Relaxed structures: Fm-3m Ag(110) on C2/m Pt3Si(10-1)

4 cells of Ag(110) on 1 of Pt3Si(10-1), with [1-10] along [101]; the film is strained by −2.7% and −3.9% in the plane and +4.2% along its normal. The learned potential PET-MAD placed the film on the substrate, for up to three pairs of terminations. DFT then relaxed up to 6 Å on each side of the interface, with the rest of the substrate held and the rest of the film rigid, and the same atoms of each slab alone.

The interface (Ag32Pt30Si10), relaxed in r2SCAN+rVV10:
72
Lattice="5.6169 0 0 0 7.8436 0 0 0 38.4" pbc="T T F"
Si 1.354 0.005 6.942
Pt 4.104 3.924 7.3
Pt 2.572 1.789 7.816
Pt 2.57 6.06 7.813
Pt 5.363 1.477 7.858
Pt 5.363 6.37 7.857
Pt 0.974 3.924 8.675
Si 3.782 0 8.882
Si 4.286 3.925 9.504
Pt 1.406 0.005 9.772
Pt 2.628 2.501 10.537
Pt 2.629 5.349 10.535
Pt 5.458 2.131 10.581
Pt 5.459 5.72 10.58
Pt 3.834 0.003 11.259
Si 1.048 3.926 11.667
Si 1.452 0 12.103
Pt 4.253 3.922 12.451
Pt 5.483 1.44 13.23
Pt 2.674 1.778 13.23
Pt 2.674 6.065 13.23
Pt 5.483 6.404 13.23
Pt 1.095 3.922 14.009
Si 3.891 0 14.339
Si 4.318 3.922 14.803
Pt 1.509 0 15.161
Pt 5.529 2.118 15.892
Pt 2.714 2.488 15.911
Pt 2.714 5.355 15.911
Pt 5.529 5.725 15.892
Pt 3.946 0 16.687
Si 1.122 3.922 17.001
Si 1.611 0.001 17.525
Pt 4.381 3.922 17.702
Pt 5.611 1.421 18.576
Pt 2.786 1.829 18.613
Pt 2.784 6.014 18.613
Pt 5.612 6.422 18.576
Pt 1.028 3.919 19.294
Si 3.945 7.842 19.604
Ag 4.423 2.313 20.91
Ag 4.422 5.504 20.896
Ag 1.6 1.936 21.08
Ag 1.598 5.899 21.08
Ag 3.094 7.837 22.313
Ag 0.184 7.838 22.42
Ag 0.238 3.917 22.59
Ag 2.986 3.917 22.602
Ag 1.622 1.878 23.996
Ag 4.423 1.922 23.991
Ag 4.423 5.912 23.991
Ag 1.622 5.956 23.996
Ag 0.222 3.917 25.484
Ag 3.015 3.917 25.49
Ag 0.205 7.839 25.517
Ag 3.027 7.839 25.511
Ag 1.618 1.956 26.999
Ag 4.426 1.956 26.999
Ag 1.618 5.878 26.999
Ag 4.426 5.878 26.999
Ag 0.216 3.916 28.493
Ag 3.025 3.916 28.493
Ag 0.216 7.838 28.493
Ag 3.025 7.838 28.493
Ag 1.618 1.956 30.03
Ag 4.426 1.956 30.03
Ag 1.618 5.878 30.03
Ag 4.426 5.878 30.03
Ag 0.212 3.917 31.459
Ag 3.02 3.917 31.459
Ag 0.212 7.839 31.459
Ag 3.02 7.839 31.459

The strained slab of Fm-3m Ag(110) alone (Ag32), relaxed in r2SCAN+rVV10:
32
Lattice="5.6169 0 0 0 7.8436 0 0 0 24" pbc="T T F"
Ag 1.597 1.958 6.786
Ag 4.406 1.958 6.786
Ag 1.597 5.88 6.786
Ag 4.406 5.88 6.786
Ag 0.195 3.918 8.215
Ag 3.003 3.918 8.215
Ag 0.195 7.84 8.215
Ag 3.003 7.84 8.215
Ag 1.599 1.956 9.752
Ag 4.408 1.956 9.752
Ag 1.599 5.878 9.752
Ag 4.408 5.878 9.752
Ag 0.194 3.916 11.246
Ag 3.002 3.916 11.246
Ag 0.194 7.838 11.246
Ag 3.002 7.838 11.246
Ag 1.597 1.954 12.754
Ag 4.405 1.954 12.754
Ag 1.597 5.876 12.754
Ag 4.405 5.876 12.754
Ag 0.195 3.915 14.248
Ag 3.004 3.915 14.248
Ag 0.195 7.837 14.248
Ag 3.004 7.837 14.248
Ag 1.597 1.955 15.785
Ag 4.405 1.955 15.785
Ag 1.597 5.877 15.785
Ag 4.405 5.877 15.785
Ag 0.191 3.916 17.214
Ag 2.999 3.916 17.214
Ag 0.191 7.837 17.214
Ag 2.999 7.837 17.214
